Relaxed structures from a DFT study of these cases:
- an O vacancy with added 2 F near the interface of amorphous Al2O3 on amorphous InGaZnO4
- an O vacancy near the interface of amorphous Al2O3 on amorphous InGaZnO4

They can include metastable forms and reference structures, such as a clean host or a free molecule. Learned potentials proposed many of the starting structures, and made any amorphous part.

A periodic cell (Al52F2Ga20In20O157Zn20), relaxed in HSE06:
271
Lattice="11 0 0 0 11 0 0 0 25.6374" pbc="T T T"
O 7.577 9.46 0.207
O 0.262 9.906 0.225
Ga 8.305 3.752 0.299
In 2.584 3.948 0.489
O 5.702 7.193 0.641
Zn 6.928 0.226 0.652
Zn 3.549 0.543 0.674
In 3.578 7.515 1.049
In 9.407 9.069 1.029
Ga 5.687 5.306 1.052
O 8.986 5.32 1.078
In 10.958 6.131 1.149
O 1.391 7.711 1.11
O 5.843 3.221 1.159
O 3.837 5.396 1.277
O 3.07 2.206 1.635
O 9.089 2.672 1.594
Zn 10.996 2.882 1.613
O 3.342 9.81 1.585
O 0.398 0.953 1.719
Zn 1.465 9.644 1.811
O 0.929 4.465 2.171
O 5.821 0.281 2.322
Ga 5.806 2.104 2.549
O 9.663 7.534 2.498
O 8.801 10.568 2.45
O 6.377 5.554 2.837
Zn 8.444 5.802 2.928
Ga 10.368 0.28 3.065
O 4.289 7.694 3.053
Ga 2.849 2.009 3.431
Zn 8.86 2.848 3.498
O 0.409 9.717 3.474
In 4.261 9.868 3.47
O 1.063 6.693 3.683
O 7.163 2.064 3.794
O 4.605 2.658 3.868
Ga 10.758 7.965 3.925
Zn 4.992 4.667 3.955
Ga 1.347 4.854 3.961
O 2.903 0.342 4.142
In 7.375 10.906 4.094
O 9.336 4.532 4.239
Zn 2.882 7.09 4.234
In 6.015 7.317 4.245
O 1.63 2.991 4.336
O 6.027 9.376 4.396
O 10.113 1.438 4.466
O 3.211 5.161 4.557
O 7.908 6.877 4.926
Zn 1.595 10.163 5.031
O 2.949 8.806 5.091
Ga 5.729 2.408 5.478
O 6.179 4.216 5.502
O 8.744 10.056 5.454
Zn 0.146 2.939 5.65
O 10.631 8.101 5.717
O 6.617 0.891 5.914
O 0.868 4.902 5.886
In 8.27 4.998 5.918
O 5.061 6.823 6.077
In 2.805 4.049 6.381
In 9.783 0.506 6.452
In 8.65 8.2 6.483
O 4.169 2.344 6.559
Zn 0.281 6.538 6.72
O 0.804 10.703 6.723
In 3.866 8.287 6.879
O 9.779 2.567 7.024
Zn 2.772 0.933 7.067
O 1.53 2.519 7.148
O 4.196 10.401 7.184
Zn 5.653 5.362 7.319
O 9.377 6.312 7.326
O 1.722 7.672 7.605
In 6.425 10.794 7.611
O 7.472 4.406 7.734
O 7.102 8.784 7.744
O 4.013 4.486 8.027
Ga 0.834 9.295 7.951
O 8.47 0.407 8.119
In 8.123 2.543 8.458
Ga 4.438 2.677 8.528
O 6.125 1.904 8.631
In 0.272 2.966 8.767
O 10.19 9.074 8.774
O 4.245 8.329 8.931
Zn 8.535 5.54 8.984
O 3.353 1.158 9.057
Ga 3.95 10.255 9.069
O 5.979 6.051 9.213
O 2.099 9.757 9.267
In 6.315 8.093 9.549
O 0.011 1.09 9.576
O 9.469 3.814 9.579
Zn 2.309 7.617 9.567
O 5.749 10.399 9.671
In 9.415 10.884 9.947
O 1.622 3.95 9.979
Zn 1.684 0.411 10.237
Ga 4.733 5.226 10.257
O 8.364 6.983 10.298
Ga 9.966 7.937 10.309
O 4.515 3.38 10.358
O 0.519 6.997 10.442
Zn 6.185 1.211 10.501
O 8.16 1.504 10.569
O 3.318 6.442 10.718
Ga 2.839 3.09 11.129
O 9.431 9.373 11.403
In 9.162 2.974 11.586
In 1.135 5.346 11.558
O 5.913 8.319 11.639
F 0.928 10.073 11.614
O 2.261 1.492 11.713
O 5.463 5.695 12.02
Ga 4.444 7.245 12.01
F 3.546 9.753 11.985
Zn 7.503 6.27 12.061
O 5.533 0.924 12.256
O 10.892 3.658 12.289
O 7.961 4.419 12.384
Zn 5.595 10.045 12.402
O 2.777 4.318 12.473
O 10.314 0.769 12.913
Ga 10.496 9.82 12.914
Ga 1.103 1.316 13.096
Ga 2.44 9.233 13.419
Zn 4.329 4.692 13.468
O 3.47 7.599 13.46
O 0.718 8.448 13.502
O 0.557 5.705 13.557
Ga 6.009 1.793 13.744
O 8.219 7.058 13.743
O 7.876 2.135 13.915
O 5.763 3.562 13.947
Al 7.571 3.943 14.034
O 1.665 10.835 14.043
Al 0.073 4.09 14.054
O 6.433 9.99 14.227
O 1.002 2.61 14.322
Ga 7.236 8.362 14.483
O 9.451 9.831 14.482
Al 0.663 7.07 14.587
O 9.41 4.266 14.797
In 9.321 0.943 14.867
O 7.207 5.234 15.236
O 3.17 9.259 15.222
O 4.09 5.67 15.279
Al 3.703 7.528 15.341
O 5.325 1.327 15.44
Al 8.844 6.008 15.384
O 5.714 7.539 15.443
O 2.006 6.795 15.643
O 10.208 7.184 15.568
Al 1.967 10.426 15.787
Al 6.22 10.841 15.802
O 3.055 3.396 15.861
Al 9.806 8.88 15.94
O 0.662 4.32 16.045
Al 5.69 5.709 16.02
Al 1.367 2.565 16.086
Al 2.436 5.07 16.067
O 8.065 8.428 16.23
O 7.85 0.305 16.302
O 10.459 1.987 16.328
O 2.15 1.028 16.383
Al 4.573 2.716 16.441
O 0.391 9.659 16.39
Al 9.772 3.643 16.687
O 5.615 4.086 16.917
O 5.53 9.704 16.924
O 8.933 5.22 17.125
Al 6.519 8.148 17.078
O 8.047 2.875 17.196
O 3.898 7.637 17.334
Al 7.273 4.441 17.545
O 6.558 6.35 17.531
O 2.654 10.155 17.699
Al 7.891 1.235 17.803
O 2.471 5.239 17.841
O 4.236 1.878 17.949
Al 4.117 9.289 17.86
O 1.476 2.612 18.094
Al 0.887 9.587 18.12
Al 2.57 1.068 18.188
Al 2.681 6.88 18.377
O 10.284 3.538 18.498
O 1.327 7.956 18.584
O 6.486 0.581 18.663
Al 1.14 4.337 18.666
O 10.16 9.114 18.665
O 9.319 0.884 18.784
Al 10.873 1.847 18.767
O 6.801 8.481 18.808
O 0.834 0.233 18.863
O 0.11 5.755 18.957
Al 9.435 5.058 19.236
Al 7.217 6.746 19.224
O 7.489 4.73 19.328
Al 10.659 7.449 19.33
O 8.941 6.824 19.426
Al 5.089 1.509 19.482
O 4.535 9.341 19.631
Al 9.456 10.361 19.691
Al 6.37 9.98 19.802
O 3.28 0.881 19.927
O 3.457 6.737 19.96
O 1.899 4.248 20.353
O 5.949 6.373 20.412
O 0.446 1.937 20.508
O 5.968 2.793 20.468
O 7.967 10.248 20.538
Al 4.851 7.765 20.745
Al 0.977 0.206 20.751
Al 6.159 4.603 20.788
O 5.531 0.349 20.879
O 2.042 9.746 20.862
O 9.78 4.676 20.961
O 0.096 7.479 21.048
Al 3.737 10.453 20.961
Al 2.961 5.48 21.081
O 10.422 10.423 21.117
Al 1.328 3.021 21.502
O 6.195 8.797 21.463
O 4.376 4.566 21.655
Al 6.589 1.649 21.817
Al 0.057 5.774 21.82
Al 1.652 8.169 21.788
O 3.616 8.258 22.004
Al 7.583 9.627 22.142
O 8.253 2.335 22.25
O 1.831 6.288 22.164
O 7.183 4.838 22.308
Al 8.863 4.187 22.395
O 2.7 2.451 22.52
O 1.005 0.464 22.559
O 0.475 4.003 22.651
O 3.857 10.925 22.768
Al 4.151 3.361 22.924
Al 10.601 10.246 22.888
O 6.976 0.107 23.009
O 9.051 9.078 22.989
O 5.606 2.381 23.133
O 9.781 5.928 23.093
Al 2.471 0.851 23.322
O 0.758 8.862 23.282
O 5.033 6.456 23.609
Al 4.148 7.921 23.628
Al 6.578 5.758 23.702
Al 9.282 7.459 23.749
Al 5.343 10.835 23.733
Al 8.697 1.723 23.865
O 9.986 0.53 24.187
O 9.318 3.534 24.192
O 7.583 7.162 24.177
O 5.362 9.131 24.245
Al 0.101 3.932 24.33
O 4.068 3.474 24.687
O 2.83 8.054 24.756
O 2.143 0.528 24.976
Al 5.716 2.636 25.019
Al 1.04 8.392 25.007
O 6.7 4.617 25.098
O 5.195 0.807 25.224
O 7.502 1.955 25.174
O 1.003 5.129 25.223
O 10.268 7.656 25.216
Al 6.556 8.213 25.178
O 0.578 2.565 25.326
Al 0.433 0.739 25.491
